Relaxed surfaces of CrTi2O6 (I41/amd)

Miller indices refer to the conventional cell with roughly a = 3.8 Å, c = 28.6 Å. A slab's termination, or an adsorbate's site, needn't be the most stable one. Unless it was free, the lattice is the bulk crystal's, which may come from another functional.

A (103) slab (6 Cr, 36 O and 12 Ti atoms, net moment 12 μB), relaxed in RPBE:
54
Lattice="3.763 0 0 -1.8815 15.8678 0 0 0 24.0884" pbc="T T F"
O 1.882 4.072 7.337
O 1.882 14.474 7.339
O 0 9.348 7.353
O 1.882 0.843 7.936
O 1.882 11.549 8.029
O 0 6.148 8.071
Ti 0 0.29 8.218
Cr 1.882 5.657 8.27
Ti 0 10.971 8.265
O 0 2.322 8.644
Ti 1.882 2.807 8.664
O 1.882 7.623 8.684
Ti 0 8.125 8.738
O 0 12.991 8.805
Cr 1.882 13.407 8.774
O 1.882 4.66 9.695
O 0 9.966 9.746
O 1.882 15.197 9.721
O 1.882 2.438 10.773
O 0 7.737 10.832
O 1.882 12.962 10.902
Cr 1.882 4.2 11.695
O 0 4.631 11.706
Ti 0 9.522 11.782
O 1.882 10 11.817
Ti 1.882 14.745 11.81
O 0 15.225 11.819
O 0 0.88 12.269
Ti 1.882 1.36 12.278
O 1.882 6.105 12.272
Ti 0 6.583 12.306
O 0 11.474 12.382
Cr 1.882 11.905 12.394
O 1.882 3.143 13.187
O 0 8.368 13.257
O 1.882 13.666 13.315
O 0 6.139 14.342
O 1.882 0.908 14.368
O 1.882 11.444 14.393
Cr 1.882 2.698 15.315
O 0 3.114 15.283
Ti 0 7.98 15.35
O 1.882 8.482 15.404
Ti 1.882 13.298 15.424
O 0 13.783 15.444
Ti 0 5.134 15.823
Cr 1.882 10.448 15.818
Ti 0 15.815 15.87
O 0 9.957 16.018
O 1.882 4.556 16.06
O 1.882 15.262 16.152
O 1.882 1.63 16.749
O 0 6.756 16.736
O 1.882 12.033 16.751

A (103) slab with O added as an adsorbate (12 Cr, 73 O and 24 Ti atoms, net moment 22 μB), relaxed in RPBE with the first 72 atoms held:
109
Lattice="7.526 0 0 -1.8815 15.8678 0 0 0 24.0884" pbc="T T F"
O 1.882 4.072 6.087
O 5.645 4.072 6.087
O 0 9.348 6.103
O 3.763 9.348 6.103
O 1.882 14.474 6.089
O 5.645 14.474 6.089
O 1.882 0.843 6.686
O 5.645 0.843 6.686
O 0 6.148 6.821
O 3.763 6.148 6.821
O 1.882 11.549 6.779
O 5.645 11.549 6.779
Ti 0 0.29 6.968
Ti 3.763 0.29 6.968
Cr 1.882 5.657 7.02
Cr 5.645 5.657 7.02
Ti 0 10.971 7.015
Ti 3.763 10.971 7.015
O 0 2.322 7.394
O 3.763 2.322 7.394
Ti 1.882 2.807 7.414
Ti 5.645 2.807 7.414
O 1.882 7.623 7.434
O 5.645 7.623 7.434
Ti 0 8.125 7.488
Ti 3.763 8.125 7.488
Cr 1.882 13.407 7.524
Cr 5.645 13.407 7.524
O 0 12.991 7.555
O 3.763 12.991 7.555
O 1.882 4.66 8.445
O 5.645 4.66 8.445
O 0 9.966 8.496
O 3.763 9.966 8.496
O 1.882 15.197 8.471
O 5.645 15.197 8.471
O 1.882 2.438 9.523
O 5.645 2.438 9.523
O 0 7.737 9.582
O 3.763 7.737 9.582
O 1.882 12.962 9.652
O 5.645 12.962 9.652
Cr 1.882 4.2 10.445
Cr 5.645 4.2 10.445
O 0 4.631 10.456
O 3.763 4.631 10.456
Ti 0 9.522 10.532
Ti 3.763 9.522 10.532
O 1.882 10 10.567
O 5.645 10 10.567
Ti 1.882 14.745 10.56
Ti 5.645 14.745 10.56
O 0 15.225 10.569
O 3.763 15.225 10.569
O 0 0.88 11.019
O 3.763 0.88 11.019
Ti 1.882 1.36 11.028
Ti 5.645 1.36 11.028
O 1.882 6.105 11.022
O 5.645 6.105 11.022
Ti 0 6.583 11.056
Ti 3.763 6.583 11.056
O 0 11.474 11.132
O 3.763 11.474 11.132
Cr 1.882 11.905 11.144
Cr 5.645 11.905 11.144
O 1.882 3.143 11.937
O 5.645 3.143 11.937
O 0 8.368 12.007
O 3.763 8.368 12.007
O 1.882 13.666 12.065
O 5.645 13.666 12.065
O 1.828 11.457 13.007
O 1.947 0.862 13.13
O 5.626 0.892 13.09
O 0.111 6.118 13.108
O 3.637 6.088 13.102
O 5.638 11.315 13.269
Cr 5.662 2.715 13.908
Ti 1.846 12.961 13.948
O 0.04 3.079 14.002
O 3.725 3.053 14.049
O 5.628 7.983 13.994
Cr 1.875 2.625 14.145
Ti 3.787 7.801 14.078
Ti -0.091 7.875 14.112
Ti 5.561 13.47 14.071
O 3.725 13.548 14.187
O 0.059 13.673 14.22
O 1.954 8.679 14.432
Ti 3.74 5.024 14.583
Ti 0.024 5.065 14.575
Ti 0.14 15.733 14.609
Ti 5.602 0.054 14.683
O 5.651 4.554 14.719
Cr 5.665 10.691 14.827
O 5.629 15.195 14.801
O 1.876 4.472 14.914
O 1.92 15.355 14.969
O -0.483 9.818 15.113
O 4.146 9.828 15.179
O 1.824 1.541 15.532
O 5.697 1.628 15.493
O 3.729 6.633 15.501
O 0.028 6.685 15.502
O 1.965 11.684 15.549
Cr 2.355 10.04 15.644
O 5.686 12.133 15.662
O 2.179 9.463 17.096

A (103) slab (12 Cr, 72 O and 24 Ti atoms, net moment 24 μB), relaxed in RPBE with the first 72 atoms held:
108
Lattice="7.526 0 0 -1.8815 15.8678 0 0 0 24.0884" pbc="T T F"
O 1.882 4.072 6.087
O 5.645 4.072 6.087
O 0 9.348 6.103
O 3.763 9.348 6.103
O 1.882 14.474 6.089
O 5.645 14.474 6.089
O 1.882 0.843 6.686
O 5.645 0.843 6.686
O 0 6.148 6.821
O 3.763 6.148 6.821
O 1.882 11.549 6.779
O 5.645 11.549 6.779
Ti 0 0.29 6.968
Ti 3.763 0.29 6.968
Cr 1.882 5.657 7.02
Cr 5.645 5.657 7.02
Ti 0 10.971 7.015
Ti 3.763 10.971 7.015
O 0 2.322 7.394
O 3.763 2.322 7.394
Ti 1.882 2.807 7.414
Ti 5.645 2.807 7.414
O 1.882 7.623 7.434
O 5.645 7.623 7.434
Ti 0 8.125 7.488
Ti 3.763 8.125 7.488
Cr 1.882 13.407 7.524
Cr 5.645 13.407 7.524
O 0 12.991 7.555
O 3.763 12.991 7.555
O 1.882 4.66 8.445
O 5.645 4.66 8.445
O 0 9.966 8.496
O 3.763 9.966 8.496
O 1.882 15.197 8.471
O 5.645 15.197 8.471
O 1.882 2.438 9.523
O 5.645 2.438 9.523
O 0 7.737 9.582
O 3.763 7.737 9.582
O 1.882 12.962 9.652
O 5.645 12.962 9.652
Cr 1.882 4.2 10.445
Cr 5.645 4.2 10.445
O 0 4.631 10.456
O 3.763 4.631 10.456
Ti 0 9.522 10.532
Ti 3.763 9.522 10.532
O 1.882 10 10.567
O 5.645 10 10.567
Ti 1.882 14.745 10.56
Ti 5.645 14.745 10.56
O 0 15.225 10.569
O 3.763 15.225 10.569
O 0 0.88 11.019
O 3.763 0.88 11.019
Ti 1.882 1.36 11.028
Ti 5.645 1.36 11.028
O 1.882 6.105 11.022
O 5.645 6.105 11.022
Ti 0 6.583 11.056
Ti 3.763 6.583 11.056
O 0 11.474 11.132
O 3.763 11.474 11.132
Cr 1.882 11.905 11.144
Cr 5.645 11.905 11.144
O 1.882 3.143 11.937
O 5.645 3.143 11.937
O 0 8.368 12.007
O 3.763 8.368 12.007
O 1.882 13.666 12.065
O 5.645 13.666 12.065
O 1.894 0.89 13.106
O 5.631 0.9 13.09
O 0.054 6.129 13.108
O 3.687 6.114 13.104
O 1.922 11.368 13.095
O 5.68 11.478 13.175
Cr 1.872 2.686 14.023
Cr 5.643 2.71 13.956
O 0.005 3.078 14.031
O 3.745 3.08 14.031
Ti -0.075 7.914 14.117
Ti 3.787 7.868 14.098
O 5.608 8.125 14.069
Ti 1.86 13.308 14.147
Ti 5.614 13.389 14.07
O 0.008 13.707 14.214
O 3.758 13.703 14.178
O 1.854 8.65 14.326
Cr 2.155 10.48 14.536
Ti 5.634 0.006 14.643
Ti 0.004 5.093 14.581
Ti 3.741 5.069 14.582
Ti 0.012 15.841 14.637
Cr 5.654 10.595 14.667
O 1.87 4.519 14.841
O 5.639 4.56 14.767
O 3.934 9.932 14.786
O 5.643 15.247 14.83
O -0.33 9.906 14.891
O 1.885 15.201 14.881
O 1.883 1.57 15.514
O 5.634 1.584 15.495
O 0.019 6.713 15.505
O 3.702 6.688 15.505
O 1.934 11.939 15.51
O 5.599 12.07 15.54

A (103) slab with Cl added as an adsorbate (1 Cl, 12 Cr, 72 O and 24 Ti atoms, net moment 23 μB), relaxed in RPBE with the first 72 atoms held:
109
Lattice="7.526 0 0 -1.8815 15.8678 0 0 0 24.0884" pbc="T T F"
O 1.882 4.072 6.087
O 5.645 4.072 6.087
O 0 9.348 6.103
O 3.763 9.348 6.103
O 1.882 14.474 6.089
O 5.645 14.474 6.089
O 1.882 0.843 6.686
O 5.645 0.843 6.686
O 0 6.148 6.821
O 3.763 6.148 6.821
O 1.882 11.549 6.779
O 5.645 11.549 6.779
Ti 0 0.29 6.968
Ti 3.763 0.29 6.968
Cr 1.882 5.657 7.02
Cr 5.645 5.657 7.02
Ti 0 10.971 7.015
Ti 3.763 10.971 7.015
O 0 2.322 7.394
O 3.763 2.322 7.394
Ti 1.882 2.807 7.414
Ti 5.645 2.807 7.414
O 1.882 7.623 7.434
O 5.645 7.623 7.434
Ti 0 8.125 7.488
Ti 3.763 8.125 7.488
Cr 1.882 13.407 7.524
Cr 5.645 13.407 7.524
O 0 12.991 7.555
O 3.763 12.991 7.555
O 1.882 4.66 8.445
O 5.645 4.66 8.445
O 0 9.966 8.496
O 3.763 9.966 8.496
O 1.882 15.197 8.471
O 5.645 15.197 8.471
O 1.882 2.438 9.523
O 5.645 2.438 9.523
O 0 7.737 9.582
O 3.763 7.737 9.582
O 1.882 12.962 9.652
O 5.645 12.962 9.652
Cr 1.882 4.2 10.445
Cr 5.645 4.2 10.445
O 0 4.631 10.456
O 3.763 4.631 10.456
Ti 0 9.522 10.532
Ti 3.763 9.522 10.532
O 1.882 10 10.567
O 5.645 10 10.567
Ti 1.882 14.745 10.56
Ti 5.645 14.745 10.56
O 0 15.225 10.569
O 3.763 15.225 10.569
O 0 0.88 11.019
O 3.763 0.88 11.019
Ti 1.882 1.36 11.028
Ti 5.645 1.36 11.028
O 1.882 6.105 11.022
O 5.645 6.105 11.022
Ti 0 6.583 11.056
Ti 3.763 6.583 11.056
O 0 11.474 11.132
O 3.763 11.474 11.132
Cr 1.882 11.905 11.144
Cr 5.645 11.905 11.144
O 1.882 3.143 11.937
O 5.645 3.143 11.937
O 0 8.368 12.007
O 3.763 8.368 12.007
O 1.882 13.666 12.065
O 5.645 13.666 12.065
O 1.885 0.91 13.118
O 5.696 0.897 13.118
O -0.05 6.119 13.085
O 3.804 6.134 13.088
O 1.887 11.486 13.184
O 5.658 11.425 13.301
O -0.016 3.097 14.04
O 3.753 3.117 14.004
O 1.859 8.2 14.032
Cr 1.955 2.702 14.091
Cr 5.707 2.682 14.08
Ti 0.022 7.932 14.074
Ti 3.711 7.959 14.086
Ti 1.881 13.401 14.085
O 5.633 8.632 14.175
Ti 5.649 13.12 14.152
O -0.001 13.812 14.157
O 3.77 13.78 14.208
Ti -0.018 5.117 14.573
Ti 3.776 5.131 14.571
Ti -0.042 15.789 14.601
Ti 3.815 15.79 14.613
Cr 1.877 10.582 14.667
O 1.886 4.545 14.788
O 5.642 4.525 14.821
O 0.187 9.918 14.852
O 3.459 9.935 14.881
O 1.883 15.265 14.863
Cr 5.819 10.37 14.971
O 5.65 15.369 14.952
O 5.585 1.649 15.491
O 1.907 1.671 15.487
O -0.047 6.719 15.48
O 3.794 6.74 15.479
O 1.839 12.072 15.527
O 5.756 12.133 15.63
Cl 5.667 9.63 17.074

A (103) slab (12 Cr, 72 O and 24 Ti atoms, net moment 24 μB), relaxed in RPBE with the first 72 atoms held:
108
Lattice="7.526 0 0 -1.8815 15.8678 0 0 0 24.0884" pbc="T T F"
O 1.882 4.072 6.087
O 5.645 4.072 6.087
O 0 9.348 6.103
O 3.763 9.348 6.103
O 1.882 14.474 6.089
O 5.645 14.474 6.089
O 1.882 0.843 6.686
O 5.645 0.843 6.686
O 0 6.148 6.821
O 3.763 6.148 6.821
O 1.882 11.549 6.779
O 5.645 11.549 6.779
Ti 0 0.29 6.968
Ti 3.763 0.29 6.968
Cr 1.882 5.657 7.02
Cr 5.645 5.657 7.02
Ti 0 10.971 7.015
Ti 3.763 10.971 7.015
O 0 2.322 7.394
O 3.763 2.322 7.394
Ti 1.882 2.807 7.414
Ti 5.645 2.807 7.414
O 1.882 7.623 7.434
O 5.645 7.623 7.434
Ti 0 8.125 7.488
Ti 3.763 8.125 7.488
Cr 1.882 13.407 7.524
Cr 5.645 13.407 7.524
O 0 12.991 7.555
O 3.763 12.991 7.555
O 1.882 4.66 8.445
O 5.645 4.66 8.445
O 0 9.966 8.496
O 3.763 9.966 8.496
O 1.882 15.197 8.471
O 5.645 15.197 8.471
O 1.882 2.438 9.523
O 5.645 2.438 9.523
O 0 7.737 9.582
O 3.763 7.737 9.582
O 1.882 12.962 9.652
O 5.645 12.962 9.652
Cr 1.882 4.2 10.445
Cr 5.645 4.2 10.445
O 0 4.631 10.456
O 3.763 4.631 10.456
Ti 0 9.522 10.532
Ti 3.763 9.522 10.532
O 1.882 10 10.567
O 5.645 10 10.567
Ti 1.882 14.745 10.56
Ti 5.645 14.745 10.56
O 0 15.225 10.569
O 3.763 15.225 10.569
O 0 0.88 11.019
O 3.763 0.88 11.019
Ti 1.882 1.36 11.028
Ti 5.645 1.36 11.028
O 1.882 6.105 11.022
O 5.645 6.105 11.022
Ti 0 6.583 11.056
Ti 3.763 6.583 11.056
O 0 11.474 11.132
O 3.763 11.474 11.132
Cr 1.882 11.905 11.144
Cr 5.645 11.905 11.144
O 1.882 3.143 11.937
O 5.645 3.143 11.937
O 0 8.368 12.007
O 3.763 8.368 12.007
O 1.882 13.666 12.065
O 5.645 13.666 12.065
O 5.647 11.271 13.039
O 1.886 0.909 13.104
O 5.658 0.91 13.109
O -0.02 6.15 13.101
O 3.787 6.15 13.102
O 1.883 11.473 13.131
Cr 1.898 2.719 13.995
Cr 5.659 2.713 14.015
O -0.005 3.112 14.03
O 3.767 3.106 14.034
Ti 0.032 7.967 14.109
Ti 3.734 7.969 14.106
O 1.883 8.412 14.139
Ti 1.882 13.326 14.111
Ti 5.648 13.365 14.169
O 0.001 13.744 14.185
O 3.764 13.749 14.186
O 5.646 8.56 14.28
Cr 5.648 10.454 14.497
Ti -0.002 5.126 14.577
Ti 3.769 5.13 14.581
Cr 1.884 10.484 14.575
Ti 0.014 15.866 14.642
Ti 3.75 15.856 14.64
O 0.069 9.974 14.735
O 3.697 9.975 14.733
O 1.884 4.573 14.783
O 5.647 4.567 14.812
O 5.647 15.218 14.9
O 1.882 15.26 14.871
O 1.871 1.611 15.494
O 5.646 1.607 15.501
O 0.006 6.756 15.492
O 3.759 6.757 15.494
O 1.883 12.02 15.478
O 5.646 11.972 15.452
